Relaxed structures from a DFT study of C2 adsorbed on Co/Si-terminated CoSi(100) precovered with 15.4 Si per nm²

They can include metastable forms and reference structures, such as a clean host or a free molecule. Learned potentials proposed many of the starting structures, and made any amorphous part.

A slab (C2Co48Si66), relaxed in rev-vdW-DF2 with the first 48 atoms held:
116
Lattice="12.4992 0 0 -3.1248 9.3744 0 0 0 25" pbc="T T F"
Co 0 2.219 6
Co 6.25 2.219 6
Co 3.125 5.344 6
Co 9.374 5.344 6
Co 0 8.469 6
Co 6.25 8.469 6
Si 0.983 0 6.055
Si 7.232 0 6.055
Si 4.107 3.125 6.055
Si 10.357 3.125 6.055
Si 0.983 6.25 6.055
Si 7.232 6.25 6.055
Si 4.687 0.58 6.874
Si 10.937 0.58 6.874
Co 2.468 1.562 6.929
Co 8.718 1.562 6.929
Si 1.562 3.704 6.874
Si 7.812 3.704 6.874
Co -0.657 4.687 6.929
Co 5.593 4.687 6.929
Si -1.562 6.829 6.874
Si 4.687 6.829 6.874
Co 2.468 7.812 6.929
Co 8.718 7.812 6.929
Co 4.687 2.468 8.21
Co 10.937 2.468 8.21
Co 1.562 5.593 8.21
Co 7.812 5.593 8.21
Co -1.562 8.718 8.21
Co 4.687 8.718 8.21
Si 0.58 1.562 8.264
Si 6.829 1.562 8.264
Si 3.704 4.687 8.264
Si 9.954 4.687 8.264
Si 0.58 7.812 8.264
Si 6.829 7.812 8.264
Co 5.344 0 9.139
Co 11.594 0 9.139
Si 3.125 0.983 9.084
Si 9.374 0.983 9.084
Co 2.219 3.125 9.139
Co 8.469 3.125 9.139
Si 0 4.107 9.084
Si 6.25 4.107 9.084
Co -0.906 6.25 9.139
Co 5.344 6.25 9.139
Si 3.125 7.232 9.084
Si 9.374 7.232 9.084
Co -0.011 2.222 10.407
Co 6.274 2.215 10.43
Si 4.129 3.164 10.447
Co 9.35 5.318 10.44
Co 3.154 5.361 10.448
Co 0.014 8.456 10.431
Co 6.235 8.454 10.434
Si -2.142 9.365 10.449
Si 10.341 3.123 10.475
Si 7.216 6.231 10.517
Si 1.006 6.259 10.498
Si 4.106 9.372 10.511
Si -1.56 6.808 11.248
Si 4.703 0.581 11.271
Si 10.932 0.563 11.265
Co 2.462 1.594 11.272
Si 1.577 3.727 11.272
Si 7.807 3.698 11.328
Co -0.641 4.683 11.318
Co 8.713 7.803 11.317
Co 8.719 1.543 11.387
Co 5.609 4.698 11.401
Si 4.703 6.832 11.354
Co 2.473 7.827 11.422
Si 0.597 1.582 12.616
Co 10.946 2.408 12.633
Co 4.694 2.466 12.551
Co -1.583 8.651 12.588
Si 9.947 4.628 12.748
Co 1.655 5.521 12.702
Co 7.775 5.574 12.741
Si 6.868 7.84 12.749
Co 4.708 8.698 12.739
Si 6.83 1.562 12.825
Si 3.784 4.664 12.808
Si 0.593 7.756 12.81
Si 2.996 0.809 13.287
Si -0.045 4.064 13.437
Si 9.393 7.112 13.424
Co -0.951 6.184 13.457
Co 8.589 9.367 13.506
Si 9.39 0.914 13.561
Co 2.139 3.051 13.633
Co 8.498 3.078 13.574
Si 3.115 7.213 13.59
Co 5.155 0.133 13.651
Si 6.294 3.942 13.66
Co 5.344 6.3 13.767
Si 4.285 2.126 14.748
Si 11.438 1.854 14.841
Si 2.293 5.065 14.992
Si -1.935 9.183 14.986
Si 7.596 6.295 15.079
Si 4.968 8.551 15.094
Si 9.082 4.499 15.377
Si -0.481 7.351 15.37
C 5.512 3.286 15.524
Si 4.627 4.972 15.59
Si -1.133 5.136 15.602
Si 1.835 7.897 15.556
Si 0.611 3.437 15.732
Si 8.436 8.453 15.716
Si 6.19 0.484 15.757
Si 2.261 1.757 15.837
Si 9.737 0.744 16.04
Si 8.197 2.515 16.01
C 6.385 2.322 16.175
Si 5.743 6.77 16.512

A slab (C2Co48Si66), relaxed in rev-vdW-DF2 with the first 48 atoms held:
116
Lattice="12.4992 0 0 -3.1248 9.3744 0 0 0 25" pbc="T T F"
Co 0 2.219 6
Co 6.25 2.219 6
Co 3.125 5.344 6
Co 9.374 5.344 6
Co 0 8.469 6
Co 6.25 8.469 6
Si 0.983 0 6.055
Si 7.232 0 6.055
Si 4.107 3.125 6.055
Si 10.357 3.125 6.055
Si 0.983 6.25 6.055
Si 7.232 6.25 6.055
Si 4.687 0.58 6.874
Si 10.937 0.58 6.874
Co 2.468 1.562 6.929
Co 8.718 1.562 6.929
Si 1.562 3.704 6.874
Si 7.812 3.704 6.874
Co -0.657 4.687 6.929
Co 5.593 4.687 6.929
Si -1.562 6.829 6.874
Si 4.687 6.829 6.874
Co 2.468 7.812 6.929
Co 8.718 7.812 6.929
Co 4.687 2.468 8.21
Co 10.937 2.468 8.21
Co 1.562 5.593 8.21
Co 7.812 5.593 8.21
Co -1.562 8.718 8.21
Co 4.687 8.718 8.21
Si 0.58 1.562 8.264
Si 6.829 1.562 8.264
Si 3.704 4.687 8.264
Si 9.954 4.687 8.264
Si 0.58 7.812 8.264
Si 6.829 7.812 8.264
Co 5.344 0 9.139
Co 11.594 0 9.139
Si 3.125 0.983 9.084
Si 9.374 0.983 9.084
Co 2.219 3.125 9.139
Co 8.469 3.125 9.139
Si 0 4.107 9.084
Si 6.25 4.107 9.084
Co -0.906 6.25 9.139
Co 5.344 6.25 9.139
Si 3.125 7.232 9.084
Si 9.374 7.232 9.084
Co 0.004 2.219 10.424
Co 6.25 2.211 10.428
Co 3.124 5.329 10.44
Co 9.367 5.343 10.442
Co 0.012 8.464 10.434
Co 6.262 8.459 10.417
Si 0.994 0.004 10.473
Si 4.111 3.121 10.473
Si 10.36 3.131 10.484
Si 0.984 6.261 10.491
Si 7.231 6.256 10.493
Si 4.113 9.371 10.473
Si 4.707 0.564 11.288
Si 10.945 0.572 11.274
Co 8.737 1.569 11.32
Si 1.562 3.719 11.292
Si 7.808 3.723 11.275
Co 5.596 4.691 11.345
Si -1.562 6.839 11.294
Si 4.689 6.809 11.289
Co 2.477 7.802 11.347
Co 2.489 1.578 11.354
Co -0.661 4.698 11.351
Co 8.708 7.828 11.366
Co 4.695 2.441 12.646
Co -1.534 8.729 12.617
Co 4.723 8.669 12.582
Si 0.612 1.572 12.665
Co 10.975 2.37 12.674
Si 3.73 4.651 12.735
Co 1.592 5.578 12.688
Co 7.787 5.594 12.701
Si 6.839 7.818 12.743
Si 6.853 1.52 12.751
Si 9.95 4.664 12.78
Si 0.611 7.786 12.824
Si 9.316 0.916 13.446
Co 8.437 3.09 13.45
Si 3.2 0.872 13.474
Si 6.259 3.991 13.472
Si -0.047 4.095 13.469
Si 9.372 7.126 13.488
Si 3.162 7.205 13.519
Co 2.264 9.346 13.536
Co 2.123 3.121 13.65
Co 5.364 6.235 13.642
Co -0.991 6.266 13.568
Co 8.479 9.333 13.755
Si 1.222 0.039 14.825
Si 11.558 1.966 14.936
Si 2.295 5.209 14.923
Si 4.504 2.681 14.996
Si 7.516 5.919 15.102
Si 6.228 1.203 15.414
Si 9.06 4.14 15.386
Si 4.62 4.974 15.505
Si 9.99 0.053 15.646
Si 8.451 1.932 15.59
Si -1.207 4.932 15.553
Si 5.189 7.615 15.555
Si -1.293 7.253 15.706
Si 2.902 8.34 15.691
Si 0.792 3.5 15.786
Si 2.447 1.809 15.872
Si 8.763 7.88 15.861
C 1.42 7.845 16.607
C 0.188 7.703 16.669
Si 6.035 5.99 17.081

A slab (C2Co48Si66), relaxed in rev-vdW-DF2 with the first 48 atoms held:
116
Lattice="12.4992 0 0 -3.1248 9.3744 0 0 0 25" pbc="T T F"
Co 0 2.219 6
Co 6.25 2.219 6
Co 3.125 5.344 6
Co 9.374 5.344 6
Co 0 8.469 6
Co 6.25 8.469 6
Si 0.983 0 6.055
Si 7.232 0 6.055
Si 4.107 3.125 6.055
Si 10.357 3.125 6.055
Si 0.983 6.25 6.055
Si 7.232 6.25 6.055
Si 4.687 0.58 6.874
Si 10.937 0.58 6.874
Co 2.468 1.562 6.929
Co 8.718 1.562 6.929
Si 1.562 3.704 6.874
Si 7.812 3.704 6.874
Co -0.657 4.687 6.929
Co 5.593 4.687 6.929
Si -1.562 6.829 6.874
Si 4.687 6.829 6.874
Co 2.468 7.812 6.929
Co 8.718 7.812 6.929
Co 4.687 2.468 8.21
Co 10.937 2.468 8.21
Co 1.562 5.593 8.21
Co 7.812 5.593 8.21
Co -1.562 8.718 8.21
Co 4.687 8.718 8.21
Si 0.58 1.562 8.264
Si 6.829 1.562 8.264
Si 3.704 4.687 8.264
Si 9.954 4.687 8.264
Si 0.58 7.812 8.264
Si 6.829 7.812 8.264
Co 5.344 0 9.139
Co 11.594 0 9.139
Si 3.125 0.983 9.084
Si 9.374 0.983 9.084
Co 2.219 3.125 9.139
Co 8.469 3.125 9.139
Si 0 4.107 9.084
Si 6.25 4.107 9.084
Co -0.906 6.25 9.139
Co 5.344 6.25 9.139
Si 3.125 7.232 9.084
Si 9.374 7.232 9.084
Co -0.008 2.208 10.426
Co 6.255 2.213 10.421
Co 9.368 5.334 10.444
Co 3.13 5.352 10.44
Co 0 8.447 10.435
Co 6.258 8.457 10.435
Si 4.119 3.143 10.464
Si 10.354 3.127 10.488
Si 0.984 6.249 10.491
Si 7.242 6.25 10.495
Si -2.137 9.367 10.478
Si 4.109 9.362 10.481
Si 4.691 0.581 11.259
Si 10.951 0.573 11.291
Co 8.722 1.547 11.336
Co 2.486 1.576 11.289
Si 1.559 3.707 11.275
Si 7.815 3.7 11.312
Co -0.654 4.679 11.348
Co 5.623 4.702 11.343
Si -1.563 6.829 11.286
Si 4.708 6.824 11.304
Co 2.484 7.802 11.372
Co 8.733 7.822 11.373
Co 4.709 2.484 12.618
Si 6.81 1.511 12.717
Si 0.629 1.557 12.68
Co 10.968 2.407 12.679
Si 3.765 4.719 12.707
Co 1.613 5.535 12.695
Co 7.811 5.58 12.71
Si 6.874 7.803 12.734
Co 4.72 8.649 12.681
Co -1.558 8.729 12.668
Si 9.94 4.62 12.8
Si 0.598 7.76 12.768
Si 3.152 0.895 13.38
Si 9.379 0.89 13.435
Co 2.246 3.095 13.534
Si 6.253 3.999 13.509
Si -0.013 4.068 13.495
Co -0.943 6.224 13.481
Si 9.414 7.133 13.507
Co 2.137 9.364 13.477
Co 8.38 3.012 13.567
Si 3.129 7.18 13.561
Co 11.633 0.002 13.688
Co 5.369 6.224 13.672
Si 11.673 2.165 14.948
Si 4.137 2.885 14.907
Si 2.069 5.072 14.965
Si 7.672 5.993 15.082
Si 4.931 8.643 15.065
Si -1.725 9.288 15.091
Si -0.267 7.393 15.317
Si 7.678 1.7 15.432
Si 9.2 4.211 15.477
Si 4.373 5.156 15.467
Si 5.406 1.025 15.556
Si 1.444 2.319 15.592
Si -1.011 5.071 15.58
Si 2.066 8.07 15.577
Si 10.292 0.003 15.666
Si 8.942 7.963 15.893
C 10.324 1.795 16.213
C 9.154 2.522 16.298
Si 5.789 6.77 16.373
Si 0.901 4.391 16.98

A slab (C2Co48Si66), relaxed in rev-vdW-DF2 with the first 48 atoms held:
116
Lattice="12.4992 0 0 -3.1248 9.3744 0 0 0 25" pbc="T T F"
Co 0 2.219 6
Co 6.25 2.219 6
Co 3.125 5.344 6
Co 9.374 5.344 6
Co 0 8.469 6
Co 6.25 8.469 6
Si 0.983 0 6.055
Si 7.232 0 6.055
Si 4.107 3.125 6.055
Si 10.357 3.125 6.055
Si 0.983 6.25 6.055
Si 7.232 6.25 6.055
Si 4.687 0.58 6.874
Si 10.937 0.58 6.874
Co 2.468 1.562 6.929
Co 8.718 1.562 6.929
Si 1.562 3.704 6.874
Si 7.812 3.704 6.874
Co -0.657 4.687 6.929
Co 5.593 4.687 6.929
Si -1.562 6.829 6.874
Si 4.687 6.829 6.874
Co 2.468 7.812 6.929
Co 8.718 7.812 6.929
Co 4.687 2.468 8.21
Co 10.937 2.468 8.21
Co 1.562 5.593 8.21
Co 7.812 5.593 8.21
Co -1.562 8.718 8.21
Co 4.687 8.718 8.21
Si 0.58 1.562 8.264
Si 6.829 1.562 8.264
Si 3.704 4.687 8.264
Si 9.954 4.687 8.264
Si 0.58 7.812 8.264
Si 6.829 7.812 8.264
Co 5.344 0 9.139
Co 11.594 0 9.139
Si 3.125 0.983 9.084
Si 9.374 0.983 9.084
Co 2.219 3.125 9.139
Co 8.469 3.125 9.139
Si 0 4.107 9.084
Si 6.25 4.107 9.084
Co -0.906 6.25 9.139
Co 5.344 6.25 9.139
Si 3.125 7.232 9.084
Si 9.374 7.232 9.084
Co 0.007 2.203 10.432
Co 6.253 2.223 10.434
Co 3.138 5.332 10.427
Co 9.361 5.342 10.446
Co -0.011 8.458 10.433
Co 6.271 8.458 10.424
Si 7.242 0.018 10.456
Si 4.121 3.127 10.471
Si 10.359 3.126 10.475
Si 0.987 6.242 10.473
Si 7.237 6.258 10.508
Si -2.145 9.366 10.495
Si 4.691 0.583 11.275
Si 10.948 0.563 11.289
Co 2.483 1.573 11.348
Co 8.728 1.587 11.327
Si 1.571 3.697 11.279
Si 7.81 3.728 11.305
Co -0.655 4.683 11.332
Si -1.574 6.833 11.288
Si 4.704 6.827 11.271
Co 2.457 7.818 11.318
Co 5.618 4.701 11.371
Co 8.712 7.818 11.413
Co 1.631 5.53 12.644
Co 4.706 8.717 12.552
Si 0.617 1.544 12.709
Co 4.692 2.444 12.664
Co 10.97 2.388 12.66
Si 3.736 4.651 12.696
Si 0.582 7.746 12.727
Co -1.56 8.701 12.69
Si 6.838 1.529 12.761
Si 9.954 4.652 12.754
Co 7.791 5.589 12.761
Si 6.823 7.804 12.79
Si 9.318 0.911 13.44
Si 0.001 4.058 13.435
Si 3.197 7.209 13.4
Si 3.149 0.873 13.457
Co 8.451 3.093 13.535
Si 6.254 4.028 13.543
Co -0.927 6.184 13.511
Co 2.19 9.301 13.54
Co 5.275 6.267 13.627
Si 9.403 7.115 13.551
Co 2.193 3.087 13.656
Co 11.596 0.005 13.752
Si 11.437 2.089 14.938
Si 4.451 2.649 15.015
Si 2.406 5.342 14.979
Si -1.875 9.237 15.018
Si 7.94 5.757 15.164
Si 1.8 7.852 15.319
Si 6.11 1.008 15.435
Si -0.508 7.35 15.444
Si 9.427 3.945 15.51
Si 4.776 4.937 15.543
Si 8.35 1.881 15.609
Si -0.965 5.087 15.65
Si 10.009 0.062 15.658
Si 0.867 3.52 15.701
Si 5.527 7.43 15.668
Si 2.391 1.771 15.909
Si 8.782 8.019 15.972
C 4.055 8.154 16.466
C 2.954 8.82 16.541
Si 6.436 5.746 17.082

A slab (Co48Si66), relaxed in rev-vdW-DF2 with the first 48 atoms held:
114
Lattice="12.4992 0 0 -3.1248 9.3744 0 0 0 25" pbc="T T F"
Co 0 2.219 6
Co 6.25 2.219 6
Co 3.125 5.344 6
Co 9.374 5.344 6
Co 0 8.469 6
Co 6.25 8.469 6
Si 0.983 0 6.055
Si 7.232 0 6.055
Si 4.107 3.125 6.055
Si 10.357 3.125 6.055
Si 0.983 6.25 6.055
Si 7.232 6.25 6.055
Si 4.687 0.58 6.874
Si 10.937 0.58 6.874
Co 2.468 1.562 6.929
Co 8.718 1.562 6.929
Si 1.562 3.704 6.874
Si 7.812 3.704 6.874
Co -0.657 4.687 6.929
Co 5.593 4.687 6.929
Si -1.562 6.829 6.874
Si 4.687 6.829 6.874
Co 2.468 7.812 6.929
Co 8.718 7.812 6.929
Co 4.687 2.468 8.21
Co 10.937 2.468 8.21
Co 1.562 5.593 8.21
Co 7.812 5.593 8.21
Co -1.562 8.718 8.21
Co 4.687 8.718 8.21
Si 0.58 1.562 8.264
Si 6.829 1.562 8.264
Si 3.704 4.687 8.264
Si 9.954 4.687 8.264
Si 0.58 7.812 8.264
Si 6.829 7.812 8.264
Co 5.344 0 9.139
Co 11.594 0 9.139
Si 3.125 0.983 9.084
Si 9.374 0.983 9.084
Co 2.219 3.125 9.139
Co 8.469 3.125 9.139
Si 0 4.107 9.084
Si 6.25 4.107 9.084
Co -0.906 6.25 9.139
Co 5.344 6.25 9.139
Si 3.125 7.232 9.084
Si 9.374 7.232 9.084
Co 0.006 2.21 10.425
Co 6.249 2.217 10.431
Co 3.143 5.335 10.432
Co 9.369 5.337 10.439
Co 0 8.466 10.43
Co 6.254 8.455 10.423
Si 0.99 0.004 10.482
Si 4.114 3.134 10.48
Si 10.358 3.132 10.47
Si 0.993 6.257 10.475
Si 7.24 6.253 10.492
Si 4.109 9.37 10.478
Si 4.689 0.587 11.28
Si 10.941 0.572 11.275
Co 8.715 1.556 11.342
Si 1.564 3.7 11.283
Si 7.82 3.71 11.291
Co -0.654 4.694 11.325
Si -1.556 6.84 11.281
Si 4.7 6.813 11.296
Co 2.475 7.809 11.341
Co 2.476 1.58 11.359
Co 5.615 4.7 11.368
Co 8.733 7.826 11.361
Co 10.959 2.416 12.632
Co 1.624 5.541 12.634
Co 4.723 8.646 12.648
Si 0.606 1.535 12.723
Si 6.824 1.524 12.749
Co 4.688 2.476 12.658
Co 7.825 5.588 12.696
Si 6.857 7.796 12.719
Co -1.563 8.712 12.673
Si 9.961 4.649 12.773
Si 3.745 4.661 12.76
Si 0.59 7.789 12.775
Si -0.04 4.078 13.44
Si 3.152 0.899 13.471
Si 9.332 0.907 13.456
Co 8.446 3.063 13.53
Si 6.294 3.998 13.489
Co -0.927 6.214 13.506
Si 9.415 7.147 13.485
Si 3.112 7.198 13.489
Co 2.186 9.362 13.487
Co 8.412 9.373 13.634
Co 2.126 3.11 13.652
Co 5.378 6.205 13.686
Si 11.53 1.983 14.859
Si 2.124 5.295 14.927
Si 4.484 2.673 15.039
Si 4.907 8.216 15.034
Si 7.757 6.008 15.074
Si -1.573 9.009 15.077
Si 0.015 7.255 15.428
Si 6.102 1.01 15.453
Si 9.181 4.167 15.461
Si 4.416 4.985 15.45
Si -1.054 5.136 15.636
Si 10.091 0.261 15.737
Si 8.347 1.969 15.663
Si 0.721 3.446 15.749
Si 2.405 8.139 15.661
Si 2.392 1.789 15.818
Si 8.8 8.138 15.805
Si 5.863 6.515 16.424
